Relaxed surfaces of Pt3PdS4 (P42/m)

Miller indices refer to the conventional cell with roughly a = 6.5 Å, c = 6.6 Å. A slab's termination, or an adsorbate's site, needn't be the most stable one. Unless it was free, the lattice is the bulk crystal's, which may come from another functional.

A (120) slab (16 Pd, 48 Pt and 64 S atoms), relaxed in r2SCAN:
128
Lattice="13.2184 0 0 0 14.4794 0 0 0 25.8636" pbc="T T F"
Pt 0 10.824 7.846
S 4.898 9.097 7.918
S 8.321 9.097 7.918
S 1.727 9.002 7.97
S 11.491 9.002 7.97
Pt 6.609 6.412 8.123
S 5.015 2.149 8.238
S 8.204 2.149 8.238
S 1.625 2.243 8.274
S 11.594 2.243 8.274
Pt 3.44 7.32 8.29
Pt 9.779 7.32 8.29
Pt 3.369 3.694 8.597
Pt 9.849 3.694 8.597
Pt 3.329 10.645 8.675
Pt 9.889 10.645 8.675
Pd 1.692 0.023 8.838
Pd 11.526 0.023 8.838
S 5.073 12.144 8.83
S 8.145 12.144 8.83
S 2.093 5.591 8.878
S 11.126 5.591 8.878
S 1.532 12.115 8.944
S 11.686 12.115 8.944
Pd 4.799 14.424 8.879
Pd 8.42 14.424 8.879
S 4.794 5.602 9.029
S 8.425 5.602 9.029
Pt 0 5.743 9.486
Pt 6.609 8.79 9.502
Pt 0 8.512 9.554
Pt 6.609 2.835 9.766
Pt 0 2.971 9.772
Pt 6.609 11.601 10.503
Pt 0 11.662 10.708
S 4.805 0.242 11.147
S 8.414 0.242 11.147
S 1.793 0.253 11.155
S 11.425 0.253 11.155
S 5.097 8.202 11.221
S 8.122 8.202 11.221
S 1.54 8.152 11.293
S 11.679 8.152 11.293
Pt 3.308 2.009 11.446
Pt 9.911 2.009 11.446
Pd 1.825 5.824 11.425
Pd 4.921 5.838 11.374
Pd 8.297 5.838 11.374
Pd 11.393 5.824 11.425
S 1.507 3.473 11.531
S 5.135 3.462 11.495
S 8.083 3.462 11.495
S 11.712 3.473 11.531
Pt 3.298 9.639 11.54
Pt 9.921 9.639 11.54
Pt 3.297 13.046 11.612
Pt 9.921 13.046 11.612
S 4.809 11.361 12.04
S 8.409 11.361 12.04
S 1.804 11.361 12.132
S 11.414 11.361 12.132
Pt 0 14.437 12.61
Pt 6.609 14.416 12.598
Pt 6.609 8.712 12.905
Pt 0 8.664 12.958
Pt 6.609 2.938 13.254
Pt 0 2.959 13.265
S 4.805 6.015 13.732
S 8.413 6.015 13.732
S 1.8 6.015 13.823
S 11.418 6.015 13.823
Pt 3.312 4.33 14.251
Pt 9.906 4.33 14.251
Pt 3.311 7.736 14.323
Pt 9.907 7.736 14.323
S 5.103 13.903 14.332
S 8.116 13.903 14.332
Pt 3.302 0.887 14.418
Pt 9.917 0.887 14.418
Pd 4.784 11.551 14.438
Pd 8.434 11.551 14.438
S 1.474 13.914 14.369
S 11.745 13.914 14.369
Pd 1.688 11.537 14.489
Pd 11.531 11.537 14.489
S 1.512 9.174 14.643
S 5.069 9.223 14.571
S 8.149 9.223 14.571
S 11.706 9.174 14.643
S 4.816 2.643 14.709
S 8.403 2.643 14.709
S 1.805 2.654 14.717
S 11.414 2.654 14.717
Pt 6.609 5.713 15.156
Pt 0 5.775 15.361
Pt 0 0.061 16.098
Pt 6.609 14.404 16.092
Pt 6.609 8.863 16.309
Pt 0 8.585 16.361
Pt 6.609 11.632 16.377
S 1.816 11.773 16.835
S 11.403 11.773 16.835
S 5.077 5.261 16.92
S 8.141 5.261 16.92
Pd 4.917 2.873 17.026
Pd 8.301 2.873 17.026
Pd 1.811 2.952 16.985
Pd 11.408 2.952 16.985
S 1.536 5.232 17.033
S 11.682 5.232 17.033
S 4.517 11.784 16.985
S 8.702 11.784 16.985
Pt 3.28 6.731 17.189
Pt 9.938 6.731 17.189
Pt 3.24 13.682 17.267
Pt 9.978 13.682 17.267
S 1.595 0.747 17.625
S 4.984 0.653 17.59
S 8.234 0.653 17.59
S 11.624 0.747 17.625
Pt 3.17 10.056 17.573
Pt 10.049 10.056 17.573
Pt 0 10.963 17.74
S 1.711 8.279 17.946
S 11.507 8.279 17.946
S 4.882 8.374 17.894
S 8.337 8.374 17.894
Pt 6.609 6.552 18.017

A (120) slab (16 Pd, 48 Pt and 64 S atoms), relaxed in r2SCAN with the first 56 atoms held:
128
Lattice="13.2184 0 0 0 14.4794 0 0 0 25.3415" pbc="T T F"
S 1.501 13.941 10.733
S 5.108 13.941 10.733
S 8.111 13.941 10.733
S 11.717 13.941 10.733
Pt 3.305 7.762 10.917
Pt 9.914 7.762 10.917
Pt 3.305 0.926 11.007
Pt 9.914 0.926 11.007
Pt 3.305 4.344 10.962
Pt 9.914 4.344 10.962
Pd 1.652 11.584 10.962
Pd 4.957 11.584 10.962
Pd 8.261 11.584 10.962
Pd 11.566 11.584 10.962
S 1.501 9.226 11.19
S 5.108 9.226 11.19
S 8.111 9.226 11.19
S 11.717 9.226 11.19
S 1.803 2.667 11.5
S 4.806 2.667 11.5
S 8.412 2.667 11.5
S 11.415 2.667 11.5
Pt 0 5.747 11.888
Pt 6.609 5.747 11.888
Pt 0 0 12.41
Pt 6.609 0 12.41
Pt 0 8.733 12.932
Pt 6.609 8.733 12.932
S 1.803 11.812 13.319
S 4.806 11.812 13.319
S 8.412 11.812 13.319
S 11.415 11.812 13.319
S 1.501 5.253 13.629
S 5.108 5.253 13.629
S 8.111 5.253 13.629
S 11.717 5.253 13.629
Pt 3.305 13.554 13.813
Pt 9.914 13.554 13.813
Pd 1.652 2.896 13.858
Pd 4.957 2.896 13.858
Pd 8.261 2.896 13.858
Pd 11.566 2.896 13.858
Pt 3.305 6.718 13.903
Pt 9.914 6.718 13.903
Pt 3.305 10.136 13.858
Pt 9.914 10.136 13.858
S 1.501 0.539 14.086
S 5.108 0.539 14.086
S 8.111 0.539 14.086
S 11.717 0.539 14.086
S 1.803 8.459 14.396
S 4.806 8.459 14.396
S 8.412 8.459 14.396
S 11.415 8.459 14.396
Pt 0 11.539 14.784
Pt 6.609 11.539 14.784
S 1.797 0.218 7.448
S 11.42 0.217 7.449
S 4.879 0.363 7.444
S 8.339 0.362 7.445
Pt 6.615 12.146 7.706
S 1.598 8.048 7.803
S 5.073 7.963 7.817
S 8.147 7.96 7.82
S 11.624 8.044 7.802
Pt 3.43 13.073 7.882
Pt 9.787 13.07 7.878
Pt 3.282 1.95 8.121
Pt 9.936 1.946 8.127
S 1.518 3.441 8.248
Pt 9.831 9.449 8.192
Pt 3.391 9.455 8.191
S 5.066 3.415 8.263
S 8.155 3.413 8.268
S 11.702 3.439 8.251
Pd 4.861 5.713 8.276
Pd 8.359 5.711 8.278
Pd 1.748 5.765 8.271
Pd 11.476 5.763 8.273
S 2.105 11.336 8.404
S 11.116 11.333 8.391
S 4.813 11.34 8.634
S 8.411 11.335 8.637
Pt -0.001 11.479 8.888
Pt 6.609 0.067 9.013
Pt 0.001 14.327 8.971
Pt 6.609 8.622 9.438
Pt 0.001 8.732 9.394
Pt 0.004 2.899 9.939
Pt 6.61 2.87 9.951
S 1.817 6.026 10.505
S 4.79 6.023 10.507
S 8.428 6.024 10.509
S 11.402 6.025 10.506
Pt 0.009 5.731 15.425
Pt 6.626 5.802 15.375
Pt 6.597 0.031 15.787
Pt 13.198 0.201 15.842
Pt 13.016 2.976 15.984
S 4.822 3.113 16.23
S 8.643 3.196 16.196
S 2.015 3.128 16.357
Pt 3.391 5.001 16.611
S 1.515 11.09 16.569
S 5.071 11.07 16.557
S 8.14 11.076 16.556
S 11.698 11.11 16.557
Pd 1.676 8.667 16.665
Pd 4.944 8.699 16.667
Pd 8.283 8.709 16.66
Pd 11.587 8.719 16.667
Pt 3.296 12.578 16.746
Pt 9.908 12.581 16.742
Pt 9.969 5.036 16.765
S 8.193 6.463 16.946
Pt 3.411 1.464 17.028
S 1.618 6.395 16.994
S 5.101 6.452 17.004
Pt 6.773 2.479 17.067
S 11.724 6.48 17.061
Pt 9.779 1.516 17.256
S 11.312 3.211 17.386
S 4.917 14.119 17.413
S 8.283 14.102 17.413
S 1.74 14.241 17.412
S 11.473 14.204 17.445
Pt 13.209 12.452 17.626
Pt 6.605 12.334 17.692

A (121) slab (8 Pd, 24 Pt and 32 S atoms), relaxed in r2SCAN:
64
Lattice="9.2527 0 0 0.1892 11.2919 0 0 0 24.4289" pbc="T T F"
S 5.095 8.15 7.193
S 8.961 2.727 7.385
Pd 1.172 0.966 7.839
S 2.627 10.264 7.775
Pt 3.609 6.641 7.986
S 6.932 5.297 8.099
Pt 7.153 7.624 8.144
Pt 6.967 1.996 8.248
Pt 4.943 10.215 8.239
S 7.298 9.96 8.307
Pt 9.215 4.846 8.372
S 2.27 4.804 8.703
Pt 1.471 8.596 8.826
Pd 3.533 2.858 9.045
S 5.032 1.075 9.134
S 9.075 7.005 9.263
S 0.367 0.618 9.919
S 4.44 6.582 10.052
Pd 5.961 4.807 10.205
S 7.19 2.797 10.328
Pt 8.233 10.295 10.428
Pt 0.209 2.756 10.823
S 2.362 9.063 10.841
Pt 2.493 5.705 10.88
Pt 4.678 8.72 10.882
Pt 2.35 0.062 10.951
S 2.514 2.353 11.061
Pt 5.911 1.082 11.314
S 6.948 8.628 11.394
Pd 8.263 6.661 11.488
S 0.531 4.872 11.777
S 4.531 10.791 11.987
S 5.1 4.366 12.442
S 9.1 10.285 12.652
Pd 1.369 8.496 12.941
S 2.683 6.529 13.035
Pt 3.531 2.783 13.114
S 6.928 1.512 13.368
Pt 7.092 3.803 13.478
Pt 4.953 6.437 13.547
Pt 7.138 9.452 13.549
Pt 9.232 1.109 13.606
S 7.269 6.094 13.588
Pt 1.398 4.863 14.001
S 2.252 1.068 14.101
Pd 3.67 10.35 14.224
S 5.191 8.575 14.377
S 9.075 3.247 14.51
S 0.556 8.153 15.166
S 4.41 2.79 15.295
Pd 5.909 1.008 15.384
Pt 8.16 6.561 15.603
S 7.362 10.353 15.726
S 2.333 5.197 16.122
Pt 0.416 10.311 16.057
Pt 2.475 1.87 16.181
Pt 4.689 4.942 16.19
Pt 2.478 7.533 16.285
S 2.699 9.86 16.329
Pt 6.022 8.516 16.443
Pd 8.27 2.9 16.589
S 7.004 4.893 16.654
S 0.481 1.138 17.043
S 4.536 7.008 17.236

A (101) slab (6 Pd, 18 Pt and 24 S atoms), relaxed in r2SCAN:
48
Lattice="6.4754 0 0 0 9.2527 0 0 0 27.8695" pbc="T T F"
S 4.546 4.486 7.389
Pt 4.834 6.79 7.436
S 5.099 9.041 7.383
Pt 3.463 1.089 8.431
Pd 6.421 3.593 8.4
S 1.264 7.381 9.106
Pt 0.056 0.099 9.233
S 2.031 2.746 9.19
Pt 3.192 4.729 9.306
S 5.253 1.98 9.47
S 4.417 6.641 9.592
Pt 3.004 8.254 10.422
Pd 6.471 5.948 10.522
S 1.24 0.312 11.216
S 1.992 4.919 11.27
Pt 1.671 2.602 11.491
Pt 4.791 2.304 11.75
S 5.205 4.585 12.015
S 4.464 9.244 11.979
Pt 3.439 5.905 12.827
Pd 6.467 8.257 12.758
S 1.251 2.877 13.774
S 2.004 7.494 13.784
Pt 3.238 0.189 13.935
Pt 0 4.816 13.935
S 4.471 2.137 14.085
S 5.225 6.755 14.095
Pt 3.036 3.726 15.042
Pd 0.008 1.374 15.112
S 2.011 0.387 15.89
S 1.271 5.046 15.854
Pt 1.685 7.327 16.12
Pt 4.804 7.029 16.378
S 4.483 4.712 16.599
S 5.235 0.066 16.653
Pd 0.005 3.683 17.348
Pt 3.472 1.377 17.447
S 2.058 2.99 18.277
S 1.223 7.651 18.399
Pt 6.42 0.279 18.636
Pt 3.283 4.903 18.564
S 4.444 6.885 18.679
S 5.211 2.25 18.763
Pt 3.013 8.542 19.438
Pd 0.054 6.038 19.47
Pt 1.642 2.841 20.434
S 1.376 0.591 20.487
S 1.93 5.145 20.48

A (352) slab (20 Pd, 60 Pt and 80 S atoms), relaxed in r2SCAN:
160
Lattice="11.2935 0 0 -4.1779 23.311 0 0 0 25.4847" pbc="T T F"
S 3.154 4.792 7.042
Pt 3.776 6.898 7.746
S 6.317 6.936 7.873
S 1.487 7.222 7.938
S 6.211 11.539 7.927
S 1.022 2.524 8.013
S 4.404 23.068 7.965
Pt 4.701 3.537 8.111
Pt 8.518 6.223 8.121
Pt 6.469 9.269 8.057
S -2.212 15.135 8.114
Pt 1.122 4.879 8.17
S -0.945 19.121 8.183
Pd 10.312 1.288 8.267
Pd 7.708 13.227 8.374
S 4.385 8.814 8.732
Pt 6.476 0.067 8.938
S 1.868 21.068 8.928
Pt -0.459 21.269 8.947
S 6.547 2.395 9.031
S 4.312 13.974 9.035
Pt 5.159 21.186 9.02
S 10.299 5.181 9.064
S -0.682 9.943 9.062
S -2.793 21.39 9.089
Pt 2.708 1.527 9.2
Pd 8.545 3.648 9.201
S 7.996 16.71 9.165
Pt 0.551 17.777 9.215
Pt -3.042 19.046 9.171
Pt 3.064 10.446 9.318
Pd 6.008 15.423 9.411
Pt 1.046 8.51 9.924
Pt 5.196 12.025 9.943
S 0.145 23.298 9.861
Pt -0.349 12.08 10.013
Pt 2.288 14.28 10.047
S 4.707 4.635 10.066
S 8.497 7.498 10.067
Pt 8.482 9.831 10.128
S 2.358 16.574 10.134
S 6.092 19.352 10.087
Pd 6.475 6.192 10.163
S 8.683 12.174 10.192
Pd 4.348 17.792 10.238
S 1.883 12.024 10.275
Pt -1.518 15.682 10.267
S 10.674 0.696 10.422
Pt 2.554 4.93 10.869
S 0.104 14.185 10.917
Pd 4.677 8.451 11.03
S 2.224 2.624 11.098
Pt -1.049 6.367 11.104
S 2.645 7.242 11.091
S 6.3 10.238 11.107
Pd 2.349 20.348 11.142
S 4.341 21.604 11.065
Pt -3.16 22.526 11.101
Pt -0.068 2.784 11.233
Pt 5.596 2.825 11.153
S 0.595 18.794 11.196
Pt 8.56 0.594 11.394
S 8.934 2.909 11.393
S 6.614 14.81 11.597
S 0.497 4.885 12.008
Pt -1.533 19.106 11.999
S 0.873 9.514 12.087
S 4.507 12.457 12.191
S -1.85 16.797 12.224
Pt 6.062 20.483 12.172
S -1.469 21.413 12.22
Pd 0.475 22.755 12.174
S 6.434 0.996 12.286
Pd 2.562 11.146 12.336
Pt 8.262 13.323 12.253
Pt 7.14 16.936 12.341
Pt 1.486 16.968 12.287
S 6.87 5.584 12.433
S 4.83 17.075 12.442
Pt 4.514 14.763 12.561
Pt -1.267 9.879 12.924
S 9.711 7.566 13.042
Pt 7.401 7.706 13.144
Pd 0.686 13.496 13.149
S 7.671 19.058 13.051
S 0.992 0.335 13.199
Pt 1.762 7.674 13.197
Pt 6.279 11.319 13.232
Pd 2.773 1.887 13.311
S 4.717 3.228 13.265
Pt 8.48 4.158 13.312
S 5.098 7.844 13.26
S -1.259 12.184 13.294
S 2.375 15.128 13.397
Pt 4.781 5.536 13.486
S 2.751 19.757 13.477
S 7.928 9.832 13.888
Pt 10.159 0.737 14.091
S 5.607 21.733 14.092
Pd 0.899 4.294 14.343
S 2.653 5.848 14.288
Pt -2.348 21.817 14.331
Pt 3.316 21.858 14.251
Pt 6.407 2.116 14.384
S 10.2 3.038 14.419
S 8.241 14.404 14.377
S 0.603 17.399 14.394
Pt 4.297 18.275 14.38
S 1.023 22.018 14.387
Pd -1.429 16.19 14.455
S 3.143 10.456 14.568
Pt 0.694 19.711 14.616
S 8.045 0.635 15.063
Pd -1.101 6.85 15.247
Pt 4.766 8.96 15.218
S 1.365 12.618 15.21
S 5.858 12.468 15.293
Pd -3.227 18.45 15.322
S 8.449 5.29 15.398
S 0.889 8.068 15.35
Pt 0.959 10.362 15.437
Pt 6.059 14.811 15.357
S 6.044 17.144 15.418
S -1.459 20.007 15.418
Pt -1.948 12.617 15.542
Pt 3.597 12.562 15.472
S 3.102 1.343 15.623
Pt 2.202 16.132 15.56
Pd 8.533 9.219 16.073
Pt 0.183 14.195 16.167
Pt 6.289 5.596 16.314
Pt 2.697 6.865 16.269
S 6.545 7.932 16.319
Pd 5.996 20.994 16.284
Pt 0.54 23.114 16.285
S 6.041 3.252 16.396
S -1.064 10.668 16.449
S 3.93 14.698 16.423
S 4.242 19.461 16.421
Pt 0.95 1.264 16.547
Pt 3.706 3.372 16.537
Pt 9.383 3.456 16.465
S -3.3 22.247 16.453
S 1.38 3.573 16.557
S -1.137 15.828 16.753
Pd 6.834 11.415 17.11
Pd 8.408 0.043 17.217
S 4.192 5.521 17.302
Pt 2.126 19.763 17.315
S 5.46 9.507 17.371
Pt 8.072 15.373 17.428
Pt 6.024 18.419 17.363
Pt -1.453 21.104 17.373
S 10.137 1.574 17.52
S 1.761 17.419 17.547
S 2.225 22.118 17.472
S 8.331 13.103 17.558
S -3.069 17.706 17.612
Pt -0.528 17.744 17.738
S 0.094 19.85 18.443
